Relaxed structures: P3121 BeF2(10-11) on F-43m BeTe(110)

3 cells of BeF2(10-11) on 4 of BeTe(110), with [2-1-1-3] along [1-1-2]; the film is strained by +0.7% and −0.1% in the plane and +0.0% along its normal. The learned potential PET-MAD placed the film on the substrate, for up to three pairs of terminations. DFT then relaxed up to 6 Å on each side of the interface, with the rest of the substrate held and the rest of the film rigid, and the same atoms of each slab alone.

The interface (94 Be, 108 F and 40 Te atoms), relaxed in r2SCAN+rVV10:
242
Lattice="3.9915 5.6448 0 -11.9745 5.6448 0 0 0 51.2" pbc="T T F"
Te 0.005 1.301 6.64
Te -7.978 6.946 6.64
Te -3.986 6.946 6.64
Te 0.005 6.946 6.64
Be -1.991 2.413 7.281
Be -9.974 8.058 7.281
Be -5.982 8.058 7.281
Be -1.991 8.058 7.281
Be 0.002 0.013 8.721
Be -7.981 5.658 8.721
Be -3.989 5.658 8.721
Be 0.002 5.658 8.721
Te -5.985 4.237 8.804
Te -1.993 4.237 8.804
Te 1.998 4.237 8.804
Te -5.985 9.881 8.804
Te 0.002 1.399 10.768
Be -1.994 2.812 10.794
Te -7.981 7.044 10.768
Te -3.99 7.044 10.768
Te 0.002 7.044 10.768
Be -9.977 8.457 10.794
Be -5.985 8.457 10.794
Be -1.994 8.457 10.794
Be 0 0 12.764
Te -5.987 4.234 12.764
Te -1.996 4.234 12.764
Te 1.996 4.234 12.764
Be -7.983 5.645 12.764
Be -3.992 5.645 12.764
Be 0 5.645 12.764
Te -5.987 9.879 12.764
Te 0 1.411 14.76
Be -5.987 2.822 14.76
Be -1.996 2.822 14.76
Be 1.996 2.822 14.76
Te -7.983 7.056 14.76
Te -3.992 7.056 14.76
Te 0 7.056 14.76
Be -5.987 8.467 14.76
Be 0 0 16.756
Te -5.987 4.234 16.756
Te -1.996 4.234 16.756
Te 1.996 4.234 16.756
Be -7.983 5.645 16.756
Be -3.992 5.645 16.756
Be 0 5.645 16.756
Te -5.987 9.879 16.756
Te 0 1.411 18.752
Be -5.987 2.822 18.752
Be -1.996 2.822 18.752
Be 1.996 2.822 18.752
Te -7.983 7.056 18.752
Te -3.992 7.056 18.752
Te 0 7.056 18.752
Be -5.987 8.467 18.752
Te -5.985 4.239 20.7
Te 1.981 4.218 20.745
Be -3.974 5.618 20.733
Be 0.01 5.641 20.725
Be -7.971 5.653 20.713
Te -5.995 9.921 20.75
Be -0.039 0.03 20.829
Te -1.974 4.212 20.778
Be 1.907 2.801 22.742
Te -3.986 7.046 22.699
Te 0.017 7.101 22.71
Te -7.975 7.152 22.675
Be -5.908 8.448 22.675
Be -2.007 8.456 22.655
Te -0.034 1.34 22.948
Be -1.973 2.867 22.861
Be -7.884 5.319 24.1
Be -0.053 5.301 24.238
Te -5.98 4.124 24.648
Be -4.14 5.712 24.738
Te 1.898 4.077 24.767
Te -5.807 9.785 24.782
Te -2.118 4.351 24.878
Be -7.989 10.94 24.985
F -4.391 6.495 26.135
F -7.904 11.034 26.589
F -0.55 2.477 26.716
Be -8.67 4.497 27.143
F -7.994 5.896 27.33
F -7.832 8.498 27.34
F -10.031 7.197 27.364
F 1.702 6.341 27.469
Be 0.718 2.413 27.625
F -5.227 4.595 27.593
Be -4.557 5.967 27.576
F -3.63 9.121 27.621
F -1.52 7.723 27.657
Be -7.491 9.983 27.682
Be -1.744 6.264 27.777
Be -1.458 1.928 27.873
Be -8.572 7.25 27.873
F 1.284 3.797 28.019
F -0.589 5.384 27.971
F -5.956 10.063 27.994
Be -6.139 3.473 28.069
F -3.082 5.756 28.123
Be 0.944 5.264 28.255
F -0.166 1.698 28.75
F -2.373 2.845 28.749
F -5.234 6.816 28.701
F -8.193 10.326 29.02
F -8.535 7.309 29.448
F -6.073 3.581 29.613
F 1.151 5.555 29.749
Be -2.474 3.012 30.301
Be -5.169 6.831 30.271
F -8.563 5.065 30.507
F -1.905 6.919 30.488
Be -7.858 10.464 30.526
F 0.797 3.163 30.578
F -2.045 4.451 30.695
Be -8.124 6.53 30.734
F -4.633 8.21 30.724
Be -5.484 2.753 30.763
F -3.933 2.792 30.793
Be 1.336 4.562 30.919
F -4.153 5.796 30.858
F -11.353 6.234 30.892
F -6.569 6.561 30.871
F -6.756 9.465 30.928
F -1.495 2.049 31.016
Be 0.046 1.983 31.245
Be -2.638 5.768 31.229
Be -5.241 9.534 31.231
F 2.826 4.476 31.306
F -6.117 3.277 32.069
F 0.535 5.159 32.069
F -8.778 7.041 32.069
F 0.305 2.18 32.756
F -2.356 5.944 32.756
F -5.017 9.707 32.756
Be -5.879 3.436 33.593
Be 0.774 5.317 33.593
Be -8.54 7.199 33.593
F -2.557 3.613 33.653
F -5.218 7.376 33.653
F -7.879 11.139 33.653
F -5.371 4.871 33.884
F 1.281 6.753 33.884
F -8.032 8.635 33.884
Be 0.588 1.287 33.984
Be -2.073 5.05 33.984
Be -4.734 8.813 33.984
F -4.801 2.45 34.085
F 1.852 4.331 34.085
F -7.462 6.213 34.085
F -0.559 5.029 34.316
F -9.872 6.911 34.316
F -3.22 8.793 34.316
Be -3.28 2.455 34.376
Be -5.941 6.218 34.376
Be -8.602 9.981 34.376
F -0.161 1.844 35.213
F -2.822 5.607 35.213
F -5.483 9.37 35.213
F -3.052 2.629 35.9
F -5.713 6.392 35.9
F -8.374 10.155 35.9
Be 0.077 2.002 36.737
Be -2.584 5.765 36.737
Be -5.245 9.529 36.737
F -5.914 4.061 36.797
F 0.738 5.943 36.797
F -8.575 7.824 36.797
F 0.585 3.438 37.028
F -8.729 5.32 37.028
F -2.076 7.201 37.028
Be -2.769 1.735 37.128
Be -5.43 5.498 37.128
Be -8.091 9.262 37.128
F -1.506 4.779 37.229
F -10.819 6.661 37.229
F -4.167 8.543 37.229
F -1.255 1.714 37.46
Be 0.015 4.785 37.52
F -3.916 5.478 37.46
Be -9.298 6.666 37.52
Be -2.646 8.548 37.52
F -6.577 9.241 37.46
F -3.519 2.292 38.357
F -6.18 6.056 38.357
F -8.841 9.819 38.357
F -6.409 3.077 39.044
F 0.243 4.959 39.044
F -9.07 6.84 39.044
Be -3.266 2.476 39.872
F 0.076 2.619 39.877
F -9.238 4.501 39.877
Be -5.927 6.24 39.872
F -2.585 6.383 39.877
Be -8.588 10.003 39.872
F -0.123 0.146 40.143
F -2.784 3.909 40.143
F -5.445 7.673 40.143
Be 0.519 4.045 40.254
Be -8.795 5.926 40.254
Be -2.142 7.808 40.254
F -2.188 1.508 40.392
F -4.849 5.271 40.392
F -7.51 9.034 40.392
F -4.607 2.179 40.628
F 2.046 4.061 40.628
F -7.268 5.943 40.628
Be -0.652 1.499 40.668
Be -3.313 5.263 40.668
Be -5.974 9.026 40.668
F -0.256 4.537 41.491
F -9.569 6.419 41.491
F -2.917 8.301 41.491
F -0.369 1.717 42.15
F -3.03 5.48 42.15
F -5.691 9.243 42.15
F -3.188 3.155 43.022
Be -0.055 4.814 43.001
F 3.465 5.036 43.022
Be -9.368 6.696 43.001
F -5.849 6.918 43.022
Be -2.716 8.578 43.001
F -6.165 4.403 43.09
F 0.487 6.284 43.09
F -8.826 8.166 43.09
Be -4.042 2.002 43.261
Be 2.611 3.883 43.261
Be -6.703 5.765 43.261
Be -0.212 0.921 43.522
F 1.146 3.964 43.533
Be -2.873 4.684 43.522
F -8.168 5.846 43.533
F -1.515 7.728 43.533
Be -5.534 8.447 43.522
F -1.317 4.657 43.796
F -10.631 6.538 43.796
F -3.978 8.42 43.796
F -1.086 1.346 44.574
F -3.747 5.109 44.574
F -6.408 8.872 44.574

The strained slab of P3121 BeF2(10-11) alone (54 Be and 108 F atoms), relaxed in r2SCAN+rVV10:
162
Lattice="3.9915 5.6448 0 -11.9745 5.6448 0 0 0 32" pbc="T T F"
F -4.674 7.052 6.964
F -7.877 10.962 7.142
F -0.75 2.571 7.174
F -7.893 8.464 7.808
F -5.193 4.671 7.852
F 1.517 6.379 7.919
F -10.1 7.246 7.909
Be 0.573 2.4 8.045
F -8.037 5.921 8.014
Be -4.678 6.16 8.076
Be -7.539 9.962 8.112
Be -8.525 4.535 8.206
Be -1.585 1.919 8.325
F 1.12 3.844 8.297
F -1.398 7.793 8.322
F -7.441 3.54 8.355
Be -8.649 7.322 8.43
F -5.929 9.856 8.446
Be -5.903 3.594 8.616
Be 0.845 5.272 8.735
F -0.723 5.422 8.729
F -3.183 5.92 8.72
Be -1.809 6.426 8.775
F -0.28 1.7 9.181
F -2.474 2.829 9.277
F -5.441 6.656 9.378
F -8.152 10.238 9.551
F -8.538 7.361 10.008
F -5.745 3.769 10.153
F 1.248 5.498 10.21
Be -2.459 2.998 10.821
Be -5.215 6.8 10.877
F -1.934 6.963 10.883
F 0.839 3.153 11.047
F -8.541 5.061 10.959
Be -7.841 10.446 11.024
F -2.072 4.471 11.179
F -4.625 8.207 11.213
Be -5.393 2.794 11.282
Be -8.106 6.543 11.251
F -3.867 2.687 11.43
Be 1.384 4.548 11.415
F -11.334 6.234 11.357
F -1.447 2.07 11.514
F -4.157 5.813 11.475
F -6.58 6.557 11.549
F -6.732 9.469 11.474
Be 0.089 1.981 11.731
Be -2.643 5.784 11.735
Be -5.223 9.533 11.729
F 2.858 4.473 11.846
F -6.088 3.284 12.561
F 0.564 5.166 12.561
F -8.749 7.048 12.561
F 0.334 2.188 13.249
F -2.327 5.951 13.249
F -4.988 9.714 13.249
Be -5.85 3.443 14.085
F -2.528 3.62 14.146
Be 0.803 5.324 14.085
Be -8.511 7.206 14.085
F -5.189 7.383 14.146
F -7.85 11.147 14.146
F -5.343 4.879 14.376
F 1.31 6.76 14.376
F -8.004 8.642 14.376
Be 0.617 1.294 14.476
Be -2.044 5.057 14.476
Be -4.705 8.821 14.476
F -4.772 2.457 14.577
F 1.88 4.338 14.577
F -7.433 6.22 14.577
F -0.53 5.037 14.808
F -9.843 6.918 14.808
F -3.191 8.8 14.808
Be -3.251 2.462 14.868
Be -5.912 6.225 14.868
Be -8.573 9.988 14.868
F -0.132 1.851 15.705
F -2.793 5.614 15.705
F -5.454 9.378 15.705
F -3.023 2.636 16.392
F -5.684 6.399 16.392
F -8.345 10.162 16.392
Be 0.106 2.009 17.229
Be -2.555 5.773 17.229
Be -5.216 9.536 17.229
F -5.886 4.069 17.289
F 0.767 5.95 17.289
F -8.547 7.832 17.289
F 0.613 3.445 17.52
F -8.7 5.327 17.52
F -2.048 7.208 17.52
Be -2.74 1.742 17.62
Be -5.401 5.506 17.62
Be -8.062 9.269 17.62
F -1.477 4.787 17.721
F -10.791 6.668 17.721
F -4.138 8.55 17.721
F -1.226 1.722 17.952
Be 0.044 4.792 18.012
F -3.887 5.485 17.952
Be -9.27 6.673 18.012
Be -2.617 8.555 18.012
F -6.548 9.248 17.952
F -3.49 2.3 18.849
F -6.151 6.063 18.849
F -8.812 9.826 18.849
F -6.381 3.084 19.536
F 0.272 4.966 19.536
F -9.042 6.847 19.536
Be -3.237 2.484 20.364
F 0.105 2.627 20.37
F -9.209 4.508 20.37
Be -5.898 6.247 20.364
F -2.556 6.39 20.37
Be -8.559 10.01 20.364
F -0.094 0.153 20.635
F -2.755 3.917 20.635
F -5.416 7.68 20.635
Be 0.548 4.052 20.746
Be -8.766 5.934 20.746
Be -2.113 7.815 20.746
F -2.159 1.515 20.884
F -4.82 5.278 20.884
F -7.481 9.042 20.884
F -4.578 2.187 21.12
F 2.074 4.068 21.12
F -7.239 5.95 21.12
Be -0.623 1.506 21.16
Be -3.284 5.27 21.16
Be -5.945 9.033 21.16
F -0.227 4.545 21.983
F -9.54 6.426 21.983
F -2.888 8.308 21.983
F -0.34 1.724 22.642
F -3.001 5.487 22.642
F -5.662 9.25 22.642
F -3.159 3.162 23.514
Be -0.026 4.821 23.493
F 3.493 5.043 23.514
Be -9.339 6.703 23.493
F -5.82 6.925 23.514
Be -2.687 8.585 23.493
F -6.137 4.41 23.582
F 0.516 6.291 23.582
F -8.798 8.173 23.582
Be -4.013 2.009 23.753
Be 2.639 3.891 23.753
Be -6.674 5.772 23.753
Be -0.183 0.928 24.014
F 1.175 3.971 24.025
Be -2.844 4.691 24.014
F -8.139 5.853 24.025
F -1.486 7.735 24.025
Be -5.505 8.455 24.014
F -1.289 4.664 24.288
F -10.602 6.546 24.288
F -3.95 8.427 24.288
F -1.057 1.353 25.066
F -3.718 5.116 25.066
F -6.379 8.879 25.066
